Relaxed surfaces of Hf3SiO8 (P-43m)

Miller indices refer to the conventional cell with roughly a = 5.0 Å. A slab's termination, or an adsorbate's site, needn't be the most stable one. Unless it was free, the lattice is the bulk crystal's, which may come from another functional.

A (111) slab (12 Hf, 32 O and 4 Si atoms), relaxed in r2SCAN+rVV10 with the first 20 atoms held:
48
Lattice="7.053 0 0 3.5265 6.1081 0 0 0 25.7222" pbc="T T F"
O 2.162 1.248 11.031
O 4.891 1.248 11.031
O 3.527 3.611 11.031
Si 3.527 2.036 11.588
Hf 7.053 2.036 11.588
Hf 5.29 5.09 11.588
Hf 8.816 5.09 11.588
O 0 0 11.841
O 5.671 3.274 12.463
O 8.435 3.274 12.463
O 7.053 5.668 12.463
O 3.527 2.036 13.259
O 7.053 1.575 13.91
O 4.891 5.321 13.91
O 9.215 5.321 13.91
Si 0 0 14.467
Hf 3.527 0 14.467
Hf 1.763 3.054 14.467
Hf 5.29 3.054 14.467
O 7.053 4.072 14.721
O 0 0 7.636
O 5.667 3.272 8.218
O 8.439 3.272 8.218
O 7.053 5.672 8.218
O 3.527 2.036 8.576
Hf 1.703 0.983 8.7
Hf 5.35 0.983 8.7
Hf 3.527 4.142 8.7
Si 7.053 4.072 8.707
O 7.053 1.581 9.631
O 4.896 5.318 9.631
O 9.21 5.318 9.631
O 7.053 4.072 10.403
O 2.15 1.241 15.343
O 4.903 1.241 15.343
O 3.527 3.625 15.343
O 0 0 16.115
O 5.674 3.276 16.643
O 8.432 3.276 16.643
Si 7.053 4.072 16.604
O 7.053 5.664 16.643
Hf 1.69 0.976 17.397
Hf 5.363 0.976 17.397
Hf 3.527 4.157 17.397
O 3.527 2.036 17.919
O 7.053 1.633 18.179
O 4.941 5.292 18.179
O 9.165 5.292 18.179

A (110) slab (18 Hf, 48 O and 6 Si atoms), relaxed in r2SCAN+rVV10:
72
Lattice="7.053 0 0 0 9.9745 0 0 0 25.5796" pbc="T T F"
O 6.658 1.189 7.446
O 6.658 6.176 7.446
O 3.689 3.89 7.76
O 3.689 8.877 7.76
Hf 5.105 2.331 7.919
Hf 5.105 7.318 7.919
O 2.185 0.937 9.147
O 5.936 3.556 9.133
Si 2.911 4.454 9.062
O 2.185 5.925 9.147
O 5.936 8.544 9.133
Si 2.911 9.441 9.062
Hf 0.073 0.248 9.154
O 1.482 3.612 9.217
Hf 0.073 5.235 9.154
O 1.482 8.599 9.217
O 4.968 1.178 9.411
O 4.968 6.166 9.411
O 3.583 3.894 10.488
O 3.583 8.881 10.488
O 0.098 1.632 10.597
O 0.098 6.619 10.597
Hf 1.867 2.512 11.005
Hf 5.367 2.596 11.044
Hf 1.867 7.499 11.005
Hf 5.367 7.584 11.044
O 3.573 1.52 11.426
O 7.021 4.1 11.43
O 3.573 6.507 11.426
O 7.021 9.087 11.43
Si 0.018 0.058 12.79
Hf 3.51 0.086 12.79
O 1.404 0.998 12.79
O 5.788 1.139 12.79
O 2.16 3.507 12.79
O 4.875 3.581 12.79
Si 0.018 5.045 12.79
Hf 3.51 5.073 12.79
O 1.404 5.985 12.79
O 5.788 6.126 12.79
O 2.16 8.494 12.79
O 4.875 8.568 12.79
O 7.021 4.1 14.149
O 7.021 9.087 14.149
O 3.573 1.52 14.154
O 3.573 6.507 14.154
Hf 5.367 2.596 14.535
Hf 5.367 7.584 14.535
Hf 1.867 2.512 14.575
Hf 1.867 7.499 14.575
O 0.098 1.632 14.983
O 0.098 6.619 14.983
O 3.583 3.894 15.092
O 3.583 8.881 15.092
O 4.968 1.178 16.168
O 4.968 6.166 16.168
Hf 0.073 0.248 16.426
O 2.185 0.937 16.432
O 1.482 3.612 16.363
O 5.936 3.556 16.447
Hf 0.073 5.235 16.426
O 2.185 5.925 16.432
O 5.936 8.544 16.447
O 1.482 8.599 16.363
Si 2.911 4.454 16.518
Si 2.911 9.441 16.518
Hf 5.105 2.331 17.66
Hf 5.105 7.318 17.66
O 3.689 3.89 17.82
O 3.689 8.877 17.82
O 6.658 1.189 18.133
O 6.658 6.176 18.133

A (100) slab (9 Hf, 24 O and 3 Si atoms), relaxed in r2SCAN+rVV10 with the first 16 atoms held:
36
Lattice="4.9873 0 0 0 4.9873 0 0 0 29.4102" pbc="T T F"
O 1.516 1.516 11.936
O 3.471 3.471 11.936
O 4.023 0.965 12.487
O 0.965 4.023 12.487
Si 0 0 13.452
Hf 2.494 2.494 13.452
O 0.965 0.965 14.417
O 4.023 4.023 14.417
O 3.471 1.516 14.968
O 1.516 3.471 14.968
Hf 2.494 0 15.946
Hf 0 2.494 15.946
O 1.516 1.516 16.923
O 3.471 3.471 16.923
O 4.023 0.965 17.475
O 0.965 4.023 17.475
O 3.918 1.069 7.613
O 1.069 3.918 7.613
Si 0 0 8.296
Hf 2.494 2.494 8.495
O 1.019 1.019 9.239
O 3.968 3.968 9.239
O 3.455 1.532 10.054
O 1.532 3.455 10.054
Hf 2.494 0 10.96
Hf 0 2.494 10.96
Si 0 0 18.424
Hf 2.494 2.494 18.459
O 0.989 0.989 19.319
O 3.998 3.998 19.319
O 3.458 1.529 20.113
O 1.529 3.458 20.113
Hf 2.494 0 20.991
Hf 0 2.494 20.991
O 1.156 1.156 21.939
O 3.831 3.831 21.939

A (310) slab (21 Hf, 56 O and 7 Si atoms), relaxed in r2SCAN+rVV10 with the first 34 atoms held:
84
Lattice="4.9873 0 0 0 15.7711 0 0 0 27.268" pbc="T T F"
O 3.471 0.618 11.613
O 0.965 8.496 11.629
O 1.516 5.968 11.891
O 4.023 13.837 11.882
Hf 2.494 2.366 12.061
Hf 2.494 10.251 12.061
O 4.023 6.665 12.239
O 1.516 14.535 12.231
O 3.471 4.113 12.509
O 0.965 12.007 12.493
Hf 0 0 12.85
Si 0 7.886 12.85
O 0.965 3.764 13.206
O 3.471 11.658 13.19
O 1.516 1.236 13.468
O 4.023 9.106 13.46
Hf 2.494 5.52 13.638
Hf 2.494 13.405 13.638
O 4.023 1.934 13.817
O 1.516 9.803 13.808
O 0.965 7.275 14.07
O 3.471 15.153 14.086
Si 0 3.154 14.427
Hf 0 11.04 14.427
O 3.471 6.927 14.767
O 0.965 14.804 14.784
O 4.023 4.374 15.037
O 1.516 12.276 15.045
Hf 2.494 0.789 15.215
Hf 2.494 8.674 15.215
O 1.516 5.072 15.386
O 4.023 12.974 15.394
O 0.965 2.544 15.647
O 3.471 10.422 15.663
O 1.278 12.609 7.591
O 3.852 10.457 8.248
Hf 0.294 14.13 8.399
O 0.94 2.422 8.547
O 1.693 15.374 8.679
Hf 2.558 11.785 8.881
O 1.046 8.099 9.001
O 4.215 0.235 9.135
Hf 2.175 3.938 9.155
O 3.513 13.508 9.204
O 0.972 5.453 9.359
Si 0.026 1.586 9.63
Hf 4.901 9.532 9.66
O 3.44 5.512 9.845
O 3.85 2.763 10.122
O 0.981 13.266 10.137
O 1.518 10.681 10.208
Hf 2.154 7.085 10.313
Hf 2.578 15.043 10.42
O 3.363 8.766 10.712
O 1.394 3.524 10.84
O 3.998 11.392 10.757
O 0.998 1.034 10.898
Hf 4.874 4.894 11.209
Si 4.972 12.619 11.324
Hf 4.975 6.29 15.922
Si 0.101 14.102 16.014
O 3.479 2.14 16.395
O 1.407 7.605 16.492
O 3.991 15.292 16.518
O 0.927 10.227 16.571
Hf 2.425 3.796 16.836
Hf 2.594 11.849 16.897
O 1.514 0.443 17.088
O 3.855 8.246 17.099
O 3.339 5.725 17.208
O 1.13 13.597 17.18
Hf 0.002 1.74 17.721
Si 4.832 9.536 17.679
O 0.711 5.819 18.133
Hf 2.801 14.985 18.119
O 1.403 2.99 18.249
O 3.718 10.581 18.176
O 3.411 13.173 18.158
Hf 2.179 7.379 18.329
O 3.955 3.72 18.44
Si 4.204 5.304 18.606
O 0.861 8.799 18.77
O 4.024 0.527 18.97
O 3.418 6.304 19.599

A (111) slab (18 Hf, 48 O and 6 Si atoms), relaxed in r2SCAN+rVV10 with the first 24 atoms held:
72
Lattice="7.053 0 0 3.5265 6.1081 0 0 0 31.481" pbc="T T F"
O 3.527 2.036 13.259
O 7.053 1.575 13.91
O 4.891 5.321 13.91
O 9.215 5.321 13.91
Si 0 0 14.467
Hf 3.527 0 14.467
Hf 1.763 3.054 14.467
Hf 5.29 3.054 14.467
O 7.053 4.072 14.721
O 2.144 1.238 15.343
O 4.909 1.238 15.343
O 3.527 3.632 15.343
O 0 0 16.138
O 5.689 3.284 16.79
O 8.417 3.284 16.79
O 7.053 5.647 16.79
Hf 1.763 1.018 17.347
Hf 5.29 1.018 17.347
Hf 3.527 4.072 17.347
Si 7.053 4.072 17.347
O 3.527 2.036 17.6
O 7.053 1.596 18.222
O 4.909 5.31 18.222
O 9.197 5.31 18.222
O 0 0 7.653
O 5.67 3.274 8.243
O 8.436 3.274 8.243
O 7.053 5.669 8.243
O 3.527 2.036 8.477
Hf 1.709 0.987 8.703
Hf 5.344 0.987 8.703
Hf 3.527 4.134 8.703
Si 7.053 4.072 8.726
O 7.053 1.585 9.647
O 4.899 5.315 9.647
O 9.207 5.315 9.647
O 7.053 4.072 10.434
O 2.194 1.267 10.933
O 4.859 1.267 10.933
O 3.527 3.574 10.933
Si 3.527 2.036 11.57
Hf 7.053 2.05 11.592
Hf 5.302 5.083 11.592
Hf 8.804 5.083 11.592
O 0 0 11.859
O 5.643 3.258 12.464
O 8.463 3.258 12.464
O 7.053 5.7 12.464
O 7.053 4.072 19.023
O 2.16 1.247 19.653
O 4.893 1.247 19.653
O 3.527 3.614 19.653
Si 3.527 2.036 20.213
Hf 7.053 2.111 20.218
Hf 5.355 5.053 20.218
Hf 8.751 5.053 20.218
O 0 0 20.569
O 5.675 3.277 21.108
O 8.431 3.277 21.108
O 7.053 5.663 21.108
O 3.527 2.036 21.865
Si 0 0 22.321
O 7.053 1.604 22.421
O 4.915 5.306 22.421
O 9.191 5.306 22.421
Hf 3.527 0.085 23.181
Hf 1.837 3.011 23.181
Hf 5.216 3.011 23.181
O 7.053 4.072 23.696
O 2.124 1.227 23.962
O 4.929 1.227 23.962
O 3.527 3.655 23.962

A (100) slab with Hf2Si2O8 beyond the crystal's formula (14 Hf, 40 O and 6 Si atoms), relaxed in r2SCAN+rVV10:
60
Lattice="4.9873 0 0 0 9.9745 0 0 0 28.0069" pbc="T T F"
O 3.395 6.96 7.457
O 3.714 4.278 7.78
O 1.611 1.5 7.975
O 0.824 6.065 7.976
Si 4.254 5.769 8.163
Hf 2.846 2.863 8.812
Hf 2.064 7.346 8.835
O 0.884 9.005 8.844
Si 0.713 0.633 8.98
O 4.259 1.363 9.298
O 3.697 6.079 9.753
O 1.332 3.649 9.903
O 3.421 8.585 10.406
O 1.337 0.924 10.522
O 3.733 3.606 10.533
O 1.278 6.427 10.525
Hf 2.327 4.837 11.33
Hf 0.056 2.43 11.375
Hf 4.728 7.345 11.382
Hf 2.496 9.75 11.72
O 3.548 1.356 12.304
O 1.564 3.252 12.407
O 3.432 6.284 12.398
O 1.404 8.217 12.433
O 4.029 3.73 13.094
O 1.005 5.699 13.102
O 3.978 8.786 13.066
O 1.067 0.758 13.182
Hf 2.494 2.353 14.003
Si 0 4.721 14.003
Hf 2.494 7.161 14.003
Si 0 9.76 14.003
O 3.92 0.758 14.825
O 0.958 3.73 14.913
O 3.982 5.699 14.905
O 1.01 8.786 14.941
O 3.423 3.252 15.599
O 1.555 6.284 15.609
O 3.583 8.217 15.574
O 1.439 1.356 15.703
Hf 2.491 9.75 16.287
Hf 4.931 2.43 16.632
Hf 0.259 7.345 16.625
Hf 2.66 4.837 16.677
O 3.65 0.924 17.485
O 1.254 3.606 17.473
O 3.709 6.427 17.482
O 1.566 8.585 17.601
O 3.655 3.649 18.104
O 1.29 6.079 18.253
O 0.729 1.363 18.709
Si 4.274 0.633 19.027
Hf 2.141 2.863 19.195
Hf 2.923 7.346 19.172
O 4.104 9.005 19.162
Si 0.734 5.769 19.844
O 3.376 1.5 20.032
O 4.163 6.065 20.031
O 1.273 4.278 20.227
O 1.593 6.96 20.55

A (100) slab with Hf4O8 beyond the crystal's formula (16 Hf, 40 O and 4 Si atoms), relaxed in r2SCAN+rVV10:
60
Lattice="7.053 0 0 0 7.053 0 0 0 26.9294" pbc="T T F"
O 0.385 1.568 7.442
O 3.912 1.959 7.442
O 3.141 5.094 7.442
O 6.668 5.485 7.442
Hf 5.685 1.649 8.368
Hf 2.159 1.877 8.368
Hf 4.894 5.176 8.368
Hf 1.368 5.404 8.368
O 2.178 0.048 9.224
O 5.705 3.479 9.224
O 1.348 3.574 9.224
O 4.875 7.005 9.224
O 6.971 1.394 10.113
O 3.445 2.132 10.113
O 3.608 4.921 10.113
O 0.082 5.659 10.113
Hf 3.527 0 10.919
Hf 0 3.527 10.919
Si 0 0 11
Si 3.527 3.527 11
O 1.412 0.027 11.882
O 4.939 3.5 11.882
O 2.114 3.553 11.882
O 5.641 7.026 11.882
O 3.538 1.386 12.503
O 0.011 2.14 12.503
O 7.042 4.913 12.503
O 3.515 5.667 12.503
Hf 1.777 1.75 13.465
Hf 5.304 1.777 13.465
Hf 1.75 5.276 13.465
Hf 5.276 5.304 13.465
O 4.913 0.011 14.426
O 1.386 3.515 14.426
O 5.667 3.538 14.426
O 2.14 7.042 14.426
O 7.026 1.412 15.047
O 3.5 2.114 15.047
O 3.553 4.939 15.047
O 0.027 5.641 15.047
Si 0 0 15.93
Si 3.527 3.527 15.93
Hf 3.527 0 16.011
Hf 0 3.527 16.011
O 1.394 0.082 16.816
O 4.921 3.445 16.816
O 2.132 3.608 16.816
O 5.659 6.971 16.816
O 3.479 1.348 17.705
O 7.005 2.178 17.705
O 0.048 4.875 17.705
O 3.574 5.705 17.705
Hf 1.649 1.368 18.562
Hf 5.176 2.159 18.562
Hf 1.877 4.894 18.562
Hf 5.404 5.685 18.562
O 5.485 0.385 19.487
O 1.959 3.141 19.487
O 5.094 3.912 19.487
O 1.568 6.668 19.487

A (100) slab with HfSiO4 beyond the crystal's formula (16 Hf, 44 O and 6 Si atoms), relaxed in r2SCAN+rVV10:
66
Lattice="4.9873 0 0 0 9.9745 0 0 0 29.9618" pbc="T T F"
O 3.763 1.076 8.38
O 1.225 8.899 8.38
Si 0 0 8.477
O 3.784 4.002 8.87
O 1.203 5.973 8.87
O 1.046 1.206 9.04
O 3.941 8.768 9.04
Hf 2.494 0 9.939
Hf 4.732 2.627 9.851
Hf 0.255 7.348 9.851
Hf 2.494 4.987 9.969
O 1.447 3.417 10.721
O 3.541 6.558 10.721
O 3.401 1.584 10.891
O 1.586 8.39 10.891
O 3.955 4.025 11.547
O 1.032 5.95 11.547
O 1.032 0.916 11.618
O 3.955 9.058 11.618
Si 0 4.987 12.44
Si 0 0 12.523
Hf 2.413 2.495 12.459
Hf 2.574 7.48 12.459
O 0.971 3.98 13.345
O 4.016 5.994 13.345
O 4.018 1.001 13.45
O 0.969 8.973 13.45
O 1.52 1.525 14.028
O 3.472 3.496 14.013
O 1.515 6.478 14.013
O 3.467 8.449 14.028
Hf 2.494 0 14.981
Hf 0 2.487 14.981
Hf 2.494 4.987 14.981
Hf 0 7.487 14.981
O 3.467 1.525 15.933
O 1.515 3.496 15.949
O 3.472 6.478 15.949
O 1.52 8.449 15.933
O 0.969 1.001 16.512
O 4.018 8.973 16.512
O 4.016 3.98 16.617
O 0.971 5.994 16.617
Si 0 0 17.439
Hf 2.574 2.495 17.502
Si 0 4.987 17.522
Hf 2.413 7.48 17.502
O 3.955 0.916 18.344
O 1.032 9.058 18.344
O 1.032 4.025 18.415
O 3.955 5.95 18.415
O 1.586 1.584 19.071
O 3.401 8.39 19.071
O 3.541 3.417 19.241
O 1.447 6.558 19.241
Hf 2.494 0 20.023
Hf 2.494 4.987 19.992
Hf 0.255 2.627 20.11
Hf 4.732 7.348 20.11
O 3.941 1.206 20.922
O 1.046 8.768 20.922
O 1.203 4.002 21.091
O 3.784 5.973 21.091
Si 0 0 21.485
O 1.225 1.076 21.582
O 3.763 8.899 21.582

A (100) slab with HfSiO2 beyond the crystal's formula (16 Hf, 42 O and 6 Si atoms), relaxed in r2SCAN+rVV10:
64
Lattice="4.9873 0 0 0 9.9745 0 0 0 29.9618" pbc="T T F"
Si 0.142 9.888 7.811
O 1.29 8.775 8.496
O 0.867 1.183 8.93
O 3.753 3.859 8.919
O 1.106 5.983 8.946
O 3.955 9.165 8.976
Hf 0.182 7.504 9.789
Hf 2.486 5.008 9.943
Hf 2.324 9.898 9.947
Hf 4.84 2.628 9.964
O 3.508 6.598 10.644
O 3.356 1.555 10.737
O 1.506 3.44 10.794
O 1.496 8.398 10.991
O 0.972 0.944 11.597
O 4.003 4.014 11.567
O 1.077 5.933 11.586
O 3.929 9.006 11.607
Hf 2.455 2.464 12.452
Si 0.037 4.988 12.46
Hf 2.564 7.438 12.464
Si 4.948 9.953 12.498
O 4.011 5.993 13.321
O 3.968 1.011 13.38
O 0.979 3.977 13.393
O 0.93 9.004 13.478
O 1.502 1.524 14.029
O 3.469 3.487 14.003
O 1.506 6.483 14.039
O 3.445 8.454 14.021
Hf 2.494 0.001 14.981
Hf 0 2.514 14.981
Hf 2.494 4.974 14.981
Hf 0 7.521 14.981
O 3.486 1.524 15.932
O 3.482 6.483 15.923
O 1.542 8.454 15.94
O 1.518 3.487 15.959
O 4.058 9.004 16.484
O 1.019 1.011 16.582
O 4.008 3.977 16.569
O 0.976 5.993 16.641
Hf 2.532 2.464 17.51
Si 4.95 4.988 17.502
Hf 2.423 7.438 17.498
Si 0.04 9.953 17.464
O 4.015 0.944 18.364
O 0.985 4.014 18.395
O 3.91 5.933 18.376
O 1.058 9.006 18.355
O 3.492 8.398 18.971
O 1.632 1.555 19.225
O 3.481 3.44 19.168
O 1.48 6.598 19.318
Hf 0.147 2.628 19.998
Hf 2.501 5.008 20.018
Hf 2.663 9.898 20.015
Hf 4.805 7.504 20.172
O 4.12 1.183 21.032
O 1.234 3.859 21.043
O 3.881 5.983 21.016
O 1.033 9.165 20.986
O 3.698 8.775 21.466
Si 4.845 9.888 22.151

A (100) slab with Hf4O12 beyond the crystal's formula (16 Hf, 44 O and 4 Si atoms), relaxed in r2SCAN+rVV10:
64
Lattice="7.053 0 0 0 7.053 0 0 0 31.891" pbc="T T F"
O 5.386 3.459 7.955
O 5.365 3.421 9.179
O 0.399 1.458 9.926
O 3.846 1.876 9.924
O 3.098 5.11 9.912
O 6.675 5.486 9.926
Hf 5.696 1.652 10.824
Hf 4.868 5.138 10.814
Hf 2.111 1.843 10.89
Hf 1.363 5.401 10.866
O 2.177 0.026 11.748
O 5.682 3.462 11.742
O 1.318 3.56 11.695
O 4.876 7 11.665
O 6.985 1.388 12.576
O 3.434 2.127 12.603
O 3.599 4.908 12.576
O 0.078 5.651 12.608
Hf 7.034 3.528 13.407
Hf 3.545 7.051 13.395
Si 7.051 0 13.479
Si 3.517 3.525 13.482
O 5.629 7.033 14.345
O 1.395 0.025 14.383
O 4.921 3.502 14.379
O 2.101 3.555 14.357
O 3.525 1.379 14.99
O 7.045 2.139 14.978
O 7.03 4.91 14.994
O 3.511 5.662 14.972
Hf 1.751 1.751 15.946
Hf 1.753 5.285 15.94
Hf 5.269 5.269 15.946
Hf 5.285 1.753 15.951
O 1.379 3.525 16.901
O 5.662 3.511 16.919
O 2.139 7.045 16.913
O 4.91 7.03 16.897
O 0.025 1.395 17.508
O 3.555 2.101 17.534
O 3.502 4.921 17.512
O 7.033 5.629 17.547
Si 3.525 3.517 18.409
Si 0 7.051 18.412
Hf 7.051 3.545 18.496
Hf 3.528 7.034 18.484
O 5.651 0.078 19.284
O 2.127 3.434 19.288
O 4.908 3.599 19.315
O 1.388 6.985 19.315
O 0.026 2.177 20.143
O 3.462 5.682 20.149
O 3.56 1.318 20.196
O 7 4.876 20.226
Hf 5.401 1.363 21.025
Hf 1.843 2.111 21.001
Hf 5.138 4.868 21.077
Hf 1.652 5.696 21.067
O 1.458 0.399 21.965
O 5.11 3.098 21.979
O 1.876 3.846 21.967
O 5.486 6.675 21.965
O 3.421 5.365 22.712
O 3.459 5.386 23.936

A (100) slab with Si2O10 beyond the crystal's formula (12 Hf, 42 O and 6 Si atoms), relaxed in r2SCAN+rVV10:
60
Lattice="7.053 0 0 0 7.053 0 0 0 28.0069" pbc="T T F"
O 6.094 6.655 6.84
O 4.918 0.043 7.042
O 0.088 7.042 7.745
O 3.605 2.176 8.253
O 3.467 5.02 8.308
Hf 3.588 0.088 8.906
Si 3.548 3.574 9.104
O 1.651 0.349 9.427
Si 0.025 0.023 9.514
O 5.448 6.772 9.589
O 2.236 3.524 10.163
O 4.866 3.608 10.157
O 6.941 1.448 10.465
O 0.198 5.66 10.459
O 3.634 1.347 10.58
O 3.458 5.786 10.582
Hf 1.786 1.786 11.327
Hf 5.326 5.327 11.341
Hf 5.283 1.913 11.582
Hf 1.823 5.177 11.585
O 2.134 0.046 12.357
O 4.951 0.004 12.376
O 1.335 3.435 12.476
O 5.77 3.647 12.472
O 7.005 1.433 13.126
O 3.595 2.183 13.062
O 3.509 4.916 13.061
O 0.07 5.658 13.108
Hf 3.539 0.023 13.925
Si 0.014 0.014 14.003
Si 3.549 3.549 14.003
Hf 0.023 3.539 14.082
O 5.658 0.07 14.899
O 4.916 3.509 14.946
O 2.183 3.595 14.945
O 1.433 7.005 14.881
O 3.435 1.335 15.531
O 3.647 5.77 15.535
O 0.004 4.951 15.631
O 0.046 2.134 15.65
Hf 5.177 1.823 16.422
Hf 1.913 5.283 16.425
Hf 1.786 1.786 16.68
Hf 5.327 5.326 16.666
O 5.786 3.458 17.425
O 1.347 3.634 17.427
O 5.66 0.198 17.548
O 1.448 6.941 17.542
O 3.524 2.236 17.844
O 3.608 4.866 17.85
O 6.772 5.448 18.418
Si 0.023 0.025 18.492
O 0.349 1.651 18.58
Si 3.574 3.548 18.903
Hf 0.088 3.588 19.101
O 5.02 3.467 19.699
O 2.176 3.605 19.753
O 7.042 0.088 20.262
O 0.043 4.918 20.965
O 6.655 6.094 21.167

A (100) slab with Si2O10 beyond the crystal's formula (12 Hf, 42 O and 6 Si atoms, net moment 4 μB), relaxed in r2SCAN+rVV10:
60
Lattice="7.053 0 0 0 7.053 0 0 0 28.0069" pbc="T T F"
O 4.946 0.071 7.032
O 6.043 6.495 6.953
O 0.101 7.032 7.762
O 3.612 2.245 8.223
O 3.461 5.06 8.421
Hf 3.603 0.27 8.913
Si 3.55 3.563 9.165
O 1.665 0.4 9.438
Si 0.033 0.045 9.495
O 5.443 6.823 9.606
O 2.229 3.516 10.188
O 4.886 3.609 10.169
O 0.203 5.67 10.435
O 6.949 1.46 10.479
O 3.447 5.773 10.493
O 3.637 1.382 10.61
Hf 5.349 5.334 11.328
Hf 1.783 1.771 11.356
Hf 5.294 1.897 11.601
Hf 1.807 5.161 11.584
O 2.142 0.012 12.343
O 4.935 7.029 12.377
O 1.305 3.431 12.477
O 5.748 3.645 12.486
O 3.489 4.895 13.043
O 6.994 1.417 13.131
O 3.578 2.164 13.073
O 0.055 5.651 13.091
Hf 3.531 0.002 13.916
Si 3.538 3.538 14.003
Si 7.05 7.05 14.003
Hf 0.002 3.531 14.091
O 5.651 0.055 14.916
O 2.164 3.578 14.934
O 1.417 6.994 14.876
O 4.895 3.489 14.964
O 3.431 1.305 15.53
O 3.645 5.748 15.521
O 7.029 4.935 15.63
O 0.012 2.142 15.664
Hf 5.161 1.807 16.423
Hf 1.897 5.294 16.406
Hf 1.771 1.783 16.651
Hf 5.334 5.349 16.679
O 1.382 3.637 17.397
O 5.773 3.447 17.514
O 1.46 6.949 17.528
O 5.67 0.203 17.572
O 3.516 2.229 17.819
O 3.609 4.886 17.838
O 6.823 5.443 18.401
Si 0.045 0.033 18.512
O 0.4 1.665 18.569
Si 3.563 3.55 18.842
Hf 0.27 3.603 19.094
O 5.06 3.461 19.585
O 2.245 3.612 19.784
O 7.032 0.101 20.245
O 0.071 4.946 20.975
O 6.495 6.043 21.054
